Relaxed surfaces of WO3 (P21)

Miller indices refer to the conventional cell with roughly a = 19.6 Å, b = 7.3 Å, c = 7.7 Å, beta = 101.4°. A slab's termination, or an adsorbate's site, needn't be the most stable one. Unless it was free, the lattice is the bulk crystal's, which may come from another functional.

A (100) slab (60 O and 20 W atoms), relaxed in r2SCAN:
80
Lattice="7.6815 0 0 0 7.3322 0 0 0 34.0746" pbc="T T F"
O 3.63 1.735 7.026
O 7.458 1.93 7.026
W 3.564 1.82 8.707
W 7.402 1.847 8.707
O 3.744 3.761 8.846
O 7.578 7.237 8.846
O 1.765 1.836 8.989
O 5.606 1.831 9.002
O 7.575 3.75 9.049
O 3.738 7.249 9.052
O 1.892 5.498 9.26
O 5.732 5.501 9.304
W 0.126 5.532 9.53
W 3.96 5.467 9.534
O 7.533 1.696 11.042
O 3.676 1.972 11.044
O 3.83 5.347 11.253
O 0.039 5.65 11.251
W 7.394 1.803 12.779
W 3.552 1.865 12.781
O 5.63 1.635 12.968
O 1.789 2.033 12.987
O 7.42 3.687 12.963
O 3.577 7.313 12.964
O 3.973 3.66 13.25
O 5.763 5.702 13.218
O 0.13 0.008 13.251
O 1.922 5.298 13.26
W 0.161 5.466 13.443
W 4.006 5.535 13.439
O 3.697 1.686 14.986
O 7.511 1.981 14.987
O 0.007 5.344 15.176
O 3.887 5.659 15.174
W 3.571 1.834 16.724
W 7.41 1.833 16.727
O 0.186 0.001 16.886
O 5.659 1.61 16.931
O 1.819 2.059 16.901
O 4.029 3.667 16.889
O 1.956 5.276 17.144
O 3.585 0.001 17.186
O 7.428 3.667 17.188
O 5.796 5.725 17.174
W 0.205 5.499 17.348
W 4.043 5.5 17.35
O 7.608 1.677 18.899
O 3.728 1.993 18.901
O 3.917 5.352 19.089
O 0.103 5.647 19.088
W 7.454 1.8 20.632
W 3.609 1.869 20.636
O 5.692 1.632 20.815
O 7.484 3.674 20.823
O 3.642 7.326 20.825
O 1.851 2.036 20.857
O 0.195 0.021 21.112
O 4.038 3.647 21.11
O 1.985 5.301 21.106
O 5.825 5.699 21.087
W 0.221 5.469 21.296
W 4.063 5.532 21.294
O 3.785 1.681 22.822
O 7.576 1.984 22.823
O 0.082 5.362 23.032
O 3.938 5.638 23.031
W 3.655 1.8 24.54
W 7.489 1.866 24.544
O 1.883 1.835 24.771
O 5.722 1.832 24.815
O 0.039 0.084 25.025
O 3.876 3.583 25.022
O 2.009 5.497 25.073
O 5.85 5.502 25.085
O 3.87 0.095 25.229
O 0.036 3.57 25.229
W 0.212 5.513 25.367
W 4.051 5.486 25.368
O 3.984 5.401 27.049
O 0.157 5.596 27.049

A (010) slab (120 O and 40 W atoms), relaxed in r2SCAN with the first 70 atoms held:
160
Lattice="7.6815 0 0 3.8073 19.1961 0 0 0 29.431" pbc="T T F"
O 7.496 1.854 12.644
O 1.847 7.733 12.649
O 7.439 9.531 12.65
O 5.66 11.573 12.65
O 3.569 13.37 12.648
O 5.717 3.894 12.652
O 3.627 5.691 12.651
O 9.472 15.414 12.652
O 7.381 17.213 12.658
O 9.501 18.971 12.651
W 7.453 3.611 12.836
W 3.584 7.448 12.831
W 7.396 11.288 12.831
W 3.526 15.127 12.837
W 3.638 3.582 12.929
W 7.45 7.424 12.934
W 3.581 11.263 12.934
W 7.392 15.102 12.929
W 11.249 18.944 12.907
W 7.384 18.966 12.879
O 1.849 0.057 13.121
O 3.933 1.848 13.119
O 1.881 3.613 13.109
O 7.747 5.69 13.12
O 5.692 7.454 13.111
O 3.878 9.529 13.119
O 9.504 11.293 13.111
O 7.69 13.369 13.118
O 5.635 15.132 13.108
O 3.823 17.206 13.12
O 7.433 0.216 14.722
O 7.47 3.623 14.728
O 4.074 4.081 14.703
O 3.599 7.464 14.728
O 7.887 7.924 14.703
O 7.411 11.304 14.728
O 4.018 11.763 14.703
O 3.543 15.137 14.729
O 7.829 15.601 14.702
O 7.861 18.952 14.717
O 1.988 0.225 16.317
O 4.108 1.983 16.324
O 2.017 3.782 16.318
O 7.92 5.826 16.314
O 5.829 7.624 16.316
O 4.05 9.666 16.316
O 9.641 11.463 16.316
O 7.862 13.505 16.318
O 5.772 15.302 16.318
O 3.993 17.342 16.311
W 4.104 0.23 16.545
W 7.963 4.07 16.503
W 4.092 7.908 16.497
W 7.905 11.748 16.497
W 4.035 15.586 16.503
W 0.24 0.253 16.573
W 4.097 4.094 16.595
W 7.908 7.933 16.6
W 4.039 11.772 16.601
W 7.851 15.614 16.595
O 7.666 1.99 16.786
O 5.854 4.064 16.774
O 3.798 5.828 16.784
O 1.984 7.903 16.777
O 7.611 9.667 16.785
O 5.797 11.742 16.777
O 3.741 13.506 16.786
O 9.608 15.583 16.775
O 7.555 17.348 16.785
O 9.639 19.139 16.787
O 7.464 0.094 7.319
O 4.003 3.965 7.264
O 7.813 7.776 7.276
O 3.947 11.612 7.278
O 7.774 15.444 7.27
O 3.859 1.853 8.862
O 1.904 3.811 8.895
O 7.679 5.691 8.912
O 5.718 7.646 8.899
O 3.815 9.527 8.911
O 9.537 11.485 8.903
O 7.637 13.367 8.913
O 5.681 15.326 8.902
O 3.788 17.208 8.931
O 5.795 19.163 8.862
W 0.141 0.121 8.981
W 4.017 3.961 8.959
W 7.831 7.794 8.972
W 3.968 11.635 8.974
W 7.792 15.478 8.964
O 7.718 1.978 9.199
O 5.859 3.811 9.189
O 3.852 5.807 9.193
O 1.996 7.647 9.193
O 7.671 9.645 9.188
O 5.815 11.485 9.193
O 3.813 13.483 9.189
O 9.639 15.326 9.187
O 7.649 17.329 9.167
W 3.92 0.119 9.31
W 7.85 3.949 9.31
W 3.981 7.787 9.308
W 7.799 11.626 9.308
W 3.942 15.465 9.312
O 9.513 19.175 9.269
O 3.605 0.311 11.039
O 3.684 3.624 11.059
O 8.019 4.115 11.062
O 7.497 7.471 11.062
O 4.153 7.949 11.061
O 3.63 11.308 11.061
O 7.967 11.786 11.061
O 7.446 15.155 11.06
O 4.103 15.618 11.065
O 3.965 19.01 11.061
O 3.708 0.208 18.381
O 3.601 3.526 18.372
O 7.907 4.023 18.373
O 7.414 7.361 18.372
O 4.043 7.867 18.372
O 3.548 11.199 18.373
O 7.857 11.705 18.372
O 7.363 15.04 18.371
O 3.989 15.552 18.373
O 4.099 18.891 18.402
W 3.746 3.704 20.124
W 7.57 7.544 20.124
W 3.707 11.38 20.125
W 7.522 15.222 20.122
W 11.448 19.061 20.133
O 5.854 0.007 20.167
O 3.872 5.687 20.233
O 1.869 7.686 20.247
O 7.695 9.527 20.234
O 5.687 11.524 20.247
O 3.833 13.367 20.232
O 7.649 17.205 20.22
O 7.721 1.848 20.275
O 5.727 3.846 20.257
O 9.506 15.364 20.253
O 3.894 1.967 20.533
W 7.576 3.7 20.474
O 2.003 3.853 20.52
O 7.725 5.806 20.533
W 3.718 7.534 20.456
O 5.828 7.692 20.518
O 3.863 9.645 20.535
W 7.537 11.375 20.456
O 9.648 11.533 20.52
O 7.681 13.484 20.53
W 3.671 15.21 20.469
O 5.782 15.372 20.527
W 7.544 19.054 20.469
O 1.89 0.01 20.594
O 3.822 17.325 20.564
O 7.908 19.064 22.128
O 7.6 3.731 22.169
O 3.746 7.548 22.153
O 7.563 11.389 22.152
O 3.694 15.211 22.164
